Relaxed structures from a DFT study of Fe on Al's site at the threading edge (a-type) dislocation in AlN (P63mc)

They can include metastable forms and reference structures, such as a clean host or a free molecule. Learned potentials proposed many of the starting structures, and made any amorphous part.

The defect in the perfect supercell (Al335FeN336, net moment 5 μB), relaxed in r2SCAN:
672
Lattice="17.088 -18.8346 0 20.1949 18.8346 0 0 0 9.9566" pbc="T T T"
N 17.088 -17.041 1.947
N 15.533 -14.347 1.885
N 18.643 -14.347 1.885
N 21.75 -14.349 1.883
N 10.873 -11.659 1.884
N 13.979 -11.657 1.884
N 17.088 -11.658 1.883
N 20.197 -11.657 1.884
N 23.303 -11.659 1.884
N 9.32 -8.969 1.884
N 12.426 -8.967 1.884
N 15.534 -8.968 1.884
N 18.642 -8.968 1.884
N 21.75 -8.967 1.884
N 24.856 -8.968 1.884
N 7.767 -6.278 1.884
N 10.874 -6.278 1.884
N 13.981 -6.278 1.884
N 17.088 -6.278 1.884
N 20.195 -6.278 1.884
N 23.302 -6.278 1.884
N 26.409 -6.278 1.884
N 29.516 -6.279 1.884
N 6.214 -3.588 1.884
N 9.321 -3.587 1.884
N 12.428 -3.587 1.884
N 15.535 -3.587 1.884
N 18.642 -3.587 1.884
N 21.748 -3.587 1.884
N 24.855 -3.587 1.884
N 27.962 -3.588 1.884
N 31.069 -3.589 1.884
N 1.555 -0.899 1.885
N 4.662 -0.898 1.883
N 7.768 -0.897 1.884
N 10.875 -0.897 1.884
N 13.981 -0.897 1.884
N 17.088 -0.897 1.884
N 20.195 -0.897 1.884
N 23.302 -0.897 1.884
N 26.408 -0.897 1.884
N 29.515 -0.897 1.884
N 32.621 -0.898 1.883
N 35.728 -0.9 1.885
N 3.11 1.794 1.885
N 6.217 1.795 1.884
N 9.323 1.794 1.884
N 12.429 1.794 1.884
N 15.535 1.794 1.884
N 18.641 1.794 1.884
N 21.748 1.794 1.884
N 24.854 1.794 1.884
N 27.96 1.794 1.884
N 31.066 1.794 1.884
N 34.173 1.793 1.885
N 7.769 4.485 1.884
N 10.875 4.484 1.884
N 13.982 4.484 1.884
N 17.088 4.484 1.884
N 20.195 4.484 1.884
N 23.301 4.484 1.884
N 26.408 4.484 1.884
N 29.514 4.485 1.884
N 32.621 4.485 1.883
N 9.322 7.175 1.884
N 12.428 7.175 1.884
N 15.535 7.175 1.884
N 18.641 7.174 1.884
N 21.748 7.174 1.884
N 24.855 7.175 1.884
N 27.961 7.175 1.884
N 10.875 9.866 1.884
N 13.981 9.865 1.884
N 17.088 9.865 1.884
N 20.195 9.864 1.884
N 23.302 9.865 1.884
N 26.408 9.865 1.884
N 15.534 12.554 1.884
N 18.641 12.555 1.884
N 21.748 12.555 1.884
N 24.856 12.555 1.884
N 17.087 15.244 1.884
N 20.195 15.245 1.883
N 23.303 15.244 1.884
Al 13.98 -15.246 2.473
Al 17.088 -15.235 2.482
Al 20.196 -15.246 2.473
Al 12.426 -12.555 2.473
Al 15.533 -12.552 2.473
Al 18.643 -12.552 2.473
Al 21.75 -12.555 2.473
Al 10.874 -9.865 2.473
Al 13.98 -9.864 2.473
Al 17.088 -9.864 2.473
Al 20.196 -9.863 2.473
Al 23.303 -9.865 2.473
Al 26.409 -9.866 2.473
Al 9.321 -7.175 2.473
Al 12.427 -7.174 2.473
Al 15.534 -7.174 2.473
Al 18.642 -7.174 2.473
Al 21.749 -7.174 2.473
Al 24.856 -7.175 2.473
Al 27.962 -7.175 2.473
Al 4.662 -4.486 2.473
Al 7.768 -4.485 2.473
Al 10.874 -4.484 2.473
Al 13.981 -4.484 2.473
Al 17.088 -4.484 2.473
Al 20.195 -4.484 2.473
Al 23.302 -4.484 2.473
Al 26.409 -4.484 2.473
Al 29.515 -4.485 2.473
Al 3.11 -1.797 2.473
Al 6.215 -1.794 2.473
Al 9.322 -1.794 2.473
Al 12.428 -1.794 2.473
Al 15.535 -1.794 2.473
Al 18.641 -1.794 2.473
Al 21.748 -1.794 2.473
Al 24.855 -1.794 2.473
Al 27.961 -1.794 2.473
Al 31.068 -1.795 2.473
Al 34.173 -1.797 2.473
Al 1.564 0.891 2.482
Al 4.665 0.896 2.473
Al 7.77 0.897 2.473
Al 10.875 0.897 2.473
Al 13.982 0.897 2.473
Al 17.088 0.897 2.473
Al 20.195 0.897 2.473
Al 23.301 0.897 2.473
Al 26.407 0.897 2.473
Al 29.513 0.897 2.473
Al 32.618 0.896 2.473
Al 35.719 0.891 2.482
Al 6.216 3.588 2.473
Al 9.322 3.588 2.473
Al 12.428 3.587 2.473
Al 15.535 3.587 2.473
Al 18.642 3.587 2.473
Al 21.748 3.587 2.473
Al 24.855 3.587 2.473
Al 27.961 3.588 2.473
Al 31.067 3.588 2.473
Al 7.768 6.279 2.473
Al 10.875 6.278 2.473
Al 13.981 6.278 2.473
Al 17.088 6.278 2.473
Al 20.195 6.278 2.473
Al 23.302 6.278 2.473
Al 26.408 6.278 2.473
Al 29.515 6.279 2.473
Al 12.428 8.968 2.473
Al 15.534 8.968 2.473
Al 18.641 8.968 2.473
Al 21.748 8.968 2.473
Al 24.855 8.968 2.473
Al 27.962 8.969 2.473
Al 13.981 11.658 2.473
Al 17.088 11.658 2.473
Al 20.195 11.658 2.473
Al 23.302 11.658 2.473
Al 26.409 11.659 2.473
Al 15.533 14.348 2.473
Al 18.641 14.348 2.473
Al 21.749 14.348 2.473
Al 20.195 17.039 2.473
N 13.979 -15.246 4.371
N 17.088 -15.24 4.38
N 20.197 -15.246 4.371
N 12.427 -12.556 4.373
N 15.534 -12.553 4.372
N 18.643 -12.553 4.372
N 21.749 -12.555 4.373
N 10.874 -9.865 4.373
N 13.98 -9.864 4.373
N 17.088 -9.864 4.373
N 20.196 -9.864 4.373
N 23.302 -9.865 4.373
N 26.409 -9.866 4.373
N 9.321 -7.175 4.373
N 12.427 -7.174 4.373
N 15.535 -7.174 4.373
N 18.642 -7.174 4.373
N 21.749 -7.174 4.373
N 24.855 -7.175 4.373
N 27.962 -7.175 4.373
N 4.662 -4.486 4.373
N 7.768 -4.485 4.373
N 10.874 -4.484 4.373
N 13.981 -4.484 4.373
N 17.088 -4.484 4.373
N 20.195 -4.484 4.373
N 23.302 -4.484 4.373
N 26.408 -4.484 4.373
N 29.515 -4.485 4.373
N 3.109 -1.796 4.372
N 6.215 -1.794 4.373
N 9.322 -1.794 4.373
N 12.428 -1.794 4.373
N 15.535 -1.794 4.373
N 18.641 -1.794 4.373
N 21.748 -1.794 4.373
N 24.855 -1.794 4.373
N 27.961 -1.794 4.373
N 31.068 -1.795 4.373
N 34.174 -1.797 4.372
N 1.56 0.893 4.38
N 4.664 0.896 4.372
N 7.769 0.897 4.373
N 10.875 0.897 4.373
N 13.982 0.897 4.373
N 17.088 0.897 4.373
N 20.195 0.897 4.373
N 23.301 0.897 4.373
N 26.408 0.897 4.373
N 29.514 0.896 4.373
N 32.619 0.896 4.372
N 35.723 0.893 4.381
N 6.215 3.588 4.373
N 9.322 3.588 4.373
N 12.428 3.587 4.373
N 15.535 3.587 4.373
N 18.642 3.587 4.373
N 21.748 3.587 4.373
N 24.855 3.587 4.373
N 27.961 3.588 4.373
N 31.068 3.588 4.373
N 7.768 6.279 4.373
N 10.875 6.278 4.373
N 13.981 6.278 4.373
N 17.088 6.278 4.373
N 20.195 6.278 4.373
N 23.302 6.278 4.373
N 26.408 6.278 4.373
N 29.515 6.278 4.373
N 12.428 8.968 4.373
N 15.534 8.968 4.373
N 18.641 8.968 4.373
N 21.748 8.968 4.373
N 24.855 8.968 4.373
N 27.962 8.969 4.373
N 13.981 11.659 4.373
N 17.088 11.658 4.373
N 20.195 11.658 4.373
N 23.302 11.658 4.373
N 26.409 11.659 4.373
N 15.533 14.348 4.373
N 18.641 14.349 4.373
N 21.749 14.349 4.373
N 20.195 17.039 4.371
Al 17.088 -17.041 4.955
Al 15.531 -14.346 4.962
Al 18.645 -14.346 4.962
Al 21.75 -14.349 4.962
Al 10.873 -11.659 4.962
Al 13.98 -11.657 4.962
Al 17.088 -11.658 4.962
Al 20.196 -11.657 4.962
Al 23.303 -11.659 4.962
Al 9.32 -8.969 4.962
Al 12.427 -8.968 4.962
Al 15.534 -8.968 4.962
Al 18.642 -8.968 4.962
Al 21.749 -8.968 4.962
Al 24.856 -8.969 4.962
Al 7.767 -6.279 4.962
Al 10.874 -6.278 4.962
Al 13.981 -6.278 4.962
Al 17.088 -6.278 4.962
Al 20.195 -6.278 4.962
Al 23.302 -6.278 4.962
Al 26.409 -6.278 4.962
Al 29.516 -6.279 4.962
Al 6.214 -3.588 4.962
Al 9.321 -3.588 4.962
Al 12.428 -3.587 4.962
Al 15.535 -3.587 4.962
Al 18.642 -3.587 4.962
Al 21.748 -3.587 4.962
Al 24.855 -3.588 4.962
Al 27.962 -3.588 4.962
Al 31.069 -3.588 4.962
Al 1.555 -0.902 4.962
Al 4.662 -0.898 4.962
Al 7.768 -0.897 4.962
Al 10.875 -0.897 4.962
Al 13.981 -0.897 4.962
Al 17.088 -0.897 4.962
Al 20.195 -0.897 4.962
Al 23.302 -0.897 4.962
Al 26.408 -0.897 4.962
Al 29.515 -0.897 4.962
Al 32.621 -0.898 4.962
Al 35.728 -0.902 4.962
Al 3.112 1.795 4.962
Al 6.216 1.794 4.962
Al 9.322 1.794 4.962
Al 12.428 1.794 4.962
Al 15.535 1.794 4.962
Al 18.641 1.794 4.962
Al 21.748 1.794 4.962
Al 24.854 1.794 4.962
Al 27.961 1.794 4.962
Al 31.067 1.794 4.962
Al 34.171 1.795 4.962
Al 7.769 4.485 4.962
Al 10.875 4.484 4.962
Al 13.982 4.484 4.962
Al 17.088 4.484 4.962
Al 20.195 4.484 4.962
Al 23.301 4.484 4.962
Al 26.408 4.484 4.962
Al 29.514 4.485 4.962
Al 32.621 4.485 4.962
Al 9.322 7.175 4.962
Al 12.428 7.175 4.962
Al 15.535 7.175 4.962
Al 18.641 7.174 4.962
Al 21.748 7.174 4.962
Al 24.855 7.175 4.962
Al 27.962 7.175 4.962
Al 10.874 9.866 4.962
Al 13.981 9.865 4.962
Al 17.088 9.865 4.962
Al 20.195 9.865 4.962
Al 23.302 9.865 4.962
Al 26.409 9.865 4.962
Al 15.534 12.555 4.962
Al 18.641 12.555 4.962
Al 21.748 12.555 4.962
Al 24.856 12.555 4.962
Al 17.087 15.245 4.962
Al 20.195 15.245 4.962
Al 23.303 15.245 4.962
N 17.088 -17.041 6.861
N 15.529 -14.347 6.858
N 18.647 -14.347 6.858
N 21.751 -14.349 6.862
N 10.873 -11.659 6.862
N 13.979 -11.657 6.862
N 17.088 -11.659 6.863
N 20.197 -11.657 6.862
N 23.303 -11.658 6.862
N 9.32 -8.969 6.862
N 12.427 -8.968 6.862
N 15.534 -8.968 6.862
N 18.642 -8.968 6.862
N 21.75 -8.968 6.862
N 24.856 -8.968 6.862
N 7.767 -6.278 6.862
N 10.874 -6.278 6.862
N 13.981 -6.278 6.862
N 17.088 -6.278 6.862
N 20.195 -6.278 6.862
N 23.302 -6.278 6.862
N 26.409 -6.278 6.862
N 29.516 -6.279 6.862
N 6.214 -3.588 6.862
N 9.321 -3.587 6.862
N 12.428 -3.587 6.862
N 15.535 -3.587 6.862
N 18.642 -3.587 6.862
N 21.748 -3.587 6.862
N 24.855 -3.587 6.862
N 27.962 -3.588 6.862
N 31.069 -3.588 6.862
N 1.554 -0.903 6.858
N 4.661 -0.897 6.863
N 7.768 -0.897 6.862
N 10.875 -0.897 6.862
N 13.981 -0.897 6.862
N 17.088 -0.897 6.862
N 20.195 -0.897 6.862
N 23.302 -0.897 6.862
N 26.408 -0.897 6.862
N 29.515 -0.897 6.862
N 32.622 -0.897 6.863
N 35.729 -0.904 6.859
N 3.113 1.797 6.859
N 6.217 1.794 6.862
N 9.322 1.794 6.862
N 12.429 1.794 6.862
N 15.535 1.794 6.862
N 18.641 1.794 6.862
N 21.748 1.794 6.862
N 24.854 1.794 6.862
N 27.961 1.794 6.862
N 31.066 1.794 6.861
N 34.17 1.797 6.858
N 7.769 4.485 6.862
N 10.875 4.484 6.862
N 13.982 4.484 6.862
N 17.088 4.484 6.862
N 20.195 4.484 6.862
N 23.301 4.484 6.862
N 26.408 4.484 6.862
N 29.514 4.485 6.862
N 32.62 4.486 6.862
N 9.322 7.175 6.862
N 12.428 7.175 6.862
N 15.535 7.175 6.862
N 18.641 7.174 6.862
N 21.748 7.174 6.862
N 24.855 7.175 6.862
N 27.961 7.175 6.862
N 10.875 9.866 6.862
N 13.981 9.865 6.862
N 17.088 9.865 6.862
N 20.195 9.864 6.862
N 23.302 9.865 6.862
N 26.408 9.865 6.862
N 15.534 12.555 6.862
N 18.641 12.554 6.862
N 21.748 12.555 6.862
N 24.856 12.555 6.862
N 17.087 15.244 6.862
N 20.195 15.244 6.862
N 23.303 15.244 6.862
Al 17.088 -15.24 7.437
Al 1.559 0.893 7.437
Al 35.723 0.893 7.437
Al 13.979 -15.246 7.45
Al 20.197 -15.246 7.451
Al 12.426 -12.555 7.451
Al 15.533 -12.554 7.452
Al 18.643 -12.554 7.452
Al 21.75 -12.555 7.451
Al 10.874 -9.865 7.451
Al 13.98 -9.864 7.451
Al 17.088 -9.864 7.451
Al 20.196 -9.864 7.451
Al 23.303 -9.865 7.451
Al 26.409 -9.866 7.451
Al 9.321 -7.175 7.451
Al 12.427 -7.174 7.451
Al 15.535 -7.174 7.451
Al 18.642 -7.174 7.451
Al 21.749 -7.174 7.451
Al 24.856 -7.175 7.451
Al 27.962 -7.175 7.451
Al 4.661 -4.486 7.451
Al 7.768 -4.485 7.451
Al 10.874 -4.484 7.451
Al 13.981 -4.484 7.451
Al 17.088 -4.484 7.451
Al 20.195 -4.484 7.451
Al 23.302 -4.484 7.451
Al 26.409 -4.484 7.451
Al 29.515 -4.485 7.451
Al 3.108 -1.797 7.452
Al 6.215 -1.794 7.451
Al 9.321 -1.794 7.451
Al 12.428 -1.794 7.451
Al 15.535 -1.794 7.451
Al 18.641 -1.794 7.451
Al 21.748 -1.794 7.451
Al 24.855 -1.794 7.451
Al 27.961 -1.794 7.451
Al 31.068 -1.794 7.451
Al 34.175 -1.797 7.452
Al 4.663 0.897 7.452
Al 7.769 0.897 7.451
Al 10.875 0.897 7.451
Al 13.982 0.897 7.451
Al 17.088 0.897 7.451
Al 20.195 0.897 7.451
Al 23.301 0.897 7.451
Al 26.408 0.897 7.451
Al 29.514 0.897 7.451
Al 32.619 0.897 7.452
Al 6.216 3.588 7.451
Al 9.322 3.588 7.451
Al 12.428 3.587 7.451
Al 15.535 3.587 7.451
Al 18.642 3.587 7.451
Al 21.748 3.587 7.451
Al 24.855 3.587 7.451
Al 27.961 3.588 7.451
Al 31.067 3.588 7.451
Al 7.768 6.279 7.451
Al 10.875 6.278 7.451
Al 13.981 6.278 7.451
Al 17.088 6.278 7.451
Al 20.195 6.278 7.451
Al 23.302 6.278 7.451
Al 26.408 6.278 7.451
Al 29.515 6.279 7.451
Al 12.428 8.968 7.451
Al 15.534 8.968 7.451
Al 18.641 8.968 7.451
Al 21.748 8.968 7.451
Al 24.855 8.968 7.451
Al 27.962 8.969 7.451
Al 13.981 11.658 7.451
Al 17.088 11.658 7.451
Al 20.195 11.658 7.451
Al 23.302 11.658 7.451
Al 26.409 11.659 7.451
Al 15.533 14.348 7.451
Al 18.641 14.348 7.451
Al 21.749 14.348 7.451
Al 20.195 17.038 7.451
N 17.088 -15.18 9.329
N 1.611 0.864 9.329
N 35.672 0.864 9.329
N 13.978 -15.245 9.351
N 20.198 -15.245 9.351
N 12.425 -12.554 9.351
N 21.751 -12.554 9.351
N 15.528 -12.545 9.352
N 18.648 -12.545 9.351
N 10.873 -9.865 9.351
N 13.979 -9.861 9.351
N 17.088 -9.863 9.351
N 20.197 -9.861 9.351
N 23.303 -9.865 9.351
N 26.409 -9.866 9.351
N 9.321 -7.175 9.351
N 12.427 -7.173 9.351
N 15.534 -7.174 9.351
N 18.642 -7.173 9.351
N 21.749 -7.173 9.351
N 24.855 -7.175 9.351
N 27.962 -7.176 9.351
N 4.663 -4.489 9.351
N 7.768 -4.485 9.351
N 10.874 -4.484 9.351
N 13.981 -4.484 9.351
N 17.088 -4.484 9.351
N 20.195 -4.484 9.351
N 23.302 -4.484 9.351
N 26.408 -4.485 9.351
N 29.515 -4.485 9.351
N 3.113 -1.804 9.352
N 6.216 -1.795 9.351
N 9.322 -1.794 9.351
N 12.428 -1.794 9.351
N 15.535 -1.794 9.351
N 18.641 -1.794 9.351
N 21.748 -1.794 9.351
N 24.855 -1.794 9.351
N 27.961 -1.794 9.351
N 31.067 -1.795 9.351
N 34.17 -1.805 9.352
N 4.673 0.897 9.352
N 7.772 0.896 9.351
N 10.876 0.897 9.351
N 13.982 0.897 9.351
N 17.088 0.897 9.351
N 20.195 0.897 9.351
N 23.301 0.897 9.351
N 26.407 0.897 9.351
N 29.511 0.896 9.351
N 32.61 0.896 9.352
N 6.217 3.588 9.351
N 9.322 3.588 9.351
N 12.428 3.587 9.351
N 15.535 3.587 9.351
N 18.642 3.587 9.351
N 21.748 3.587 9.351
N 24.854 3.587 9.351
N 27.961 3.588 9.351
N 31.066 3.588 9.351
N 7.769 6.279 9.351
N 10.875 6.278 9.351
N 13.981 6.278 9.351
N 17.088 6.278 9.351
N 20.195 6.278 9.351
N 23.302 6.278 9.351
N 26.408 6.278 9.351
N 29.514 6.279 9.351
N 12.428 8.968 9.351
N 15.534 8.968 9.351
N 18.641 8.968 9.351
N 21.748 8.968 9.351
N 24.855 8.968 9.351
N 27.962 8.969 9.351
N 13.98 11.658 9.351
N 17.087 11.658 9.351
N 20.195 11.658 9.351
N 23.302 11.658 9.351
N 26.41 11.658 9.351
N 15.532 14.346 9.351
N 18.641 14.347 9.351
N 21.749 14.347 9.351
N 20.195 17.037 9.351
Fe 17.088 -17.04 9.935
Al 15.525 -14.338 9.942
Al 18.651 -14.338 9.942
Al 21.752 -14.348 9.94
Al 10.872 -11.658 9.94
Al 13.977 -11.653 9.941
Al 17.088 -11.657 9.939
Al 20.199 -11.653 9.941
Al 23.304 -11.658 9.94
Al 9.32 -8.969 9.94
Al 12.426 -8.966 9.94
Al 15.534 -8.967 9.94
Al 18.642 -8.967 9.94
Al 21.75 -8.966 9.94
Al 24.856 -8.968 9.94
Al 7.767 -6.279 9.94
Al 10.874 -6.277 9.94
Al 13.981 -6.277 9.94
Al 17.088 -6.277 9.94
Al 20.195 -6.277 9.94
Al 23.302 -6.277 9.94
Al 26.409 -6.278 9.94
Al 29.515 -6.279 9.94
Al 6.215 -3.589 9.94
Al 9.321 -3.588 9.94
Al 12.428 -3.587 9.94
Al 15.535 -3.587 9.94
Al 18.642 -3.587 9.94
Al 21.748 -3.587 9.94
Al 24.855 -3.587 9.94
Al 27.962 -3.588 9.94
Al 31.068 -3.589 9.94
Al 1.559 -0.911 9.942
Al 4.663 -0.898 9.939
Al 7.769 -0.897 9.94
Al 10.875 -0.897 9.94
Al 13.982 -0.897 9.94
Al 17.088 -0.897 9.94
Al 20.195 -0.897 9.94
Al 23.301 -0.897 9.94
Al 26.408 -0.897 9.94
Al 29.514 -0.897 9.94
Al 32.62 -0.898 9.939
Al 35.724 -0.911 9.942
Al 3.122 1.796 9.942
Al 6.221 1.795 9.941
Al 9.324 1.794 9.94
Al 12.429 1.794 9.94
Al 15.535 1.794 9.94
Al 18.641 1.794 9.94
Al 21.748 1.794 9.94
Al 24.854 1.794 9.94
Al 27.959 1.794 9.94
Al 31.062 1.794 9.941
Al 34.161 1.796 9.942
Al 7.77 4.485 9.94
Al 10.876 4.485 9.94
Al 13.982 4.484 9.94
Al 17.088 4.484 9.94
Al 20.195 4.484 9.94
Al 23.301 4.484 9.94
Al 26.408 4.484 9.94
Al 29.513 4.485 9.94
Al 32.619 4.487 9.94
Al 9.322 7.175 9.94
Al 12.428 7.175 9.94
Al 15.535 7.174 9.94
Al 18.641 7.174 9.94
Al 21.748 7.174 9.94
Al 24.855 7.175 9.94
Al 27.961 7.175 9.94
Al 10.875 9.866 9.94
Al 13.981 9.864 9.94
Al 17.088 9.864 9.94
Al 20.195 9.864 9.94
Al 23.302 9.864 9.94
Al 26.409 9.865 9.94
Al 15.533 12.553 9.94
Al 18.641 12.554 9.94
Al 21.748 12.554 9.94
Al 24.856 12.554 9.94
Al 17.085 15.24 9.941
Al 20.195 15.242 9.94
Al 23.305 15.24 9.941
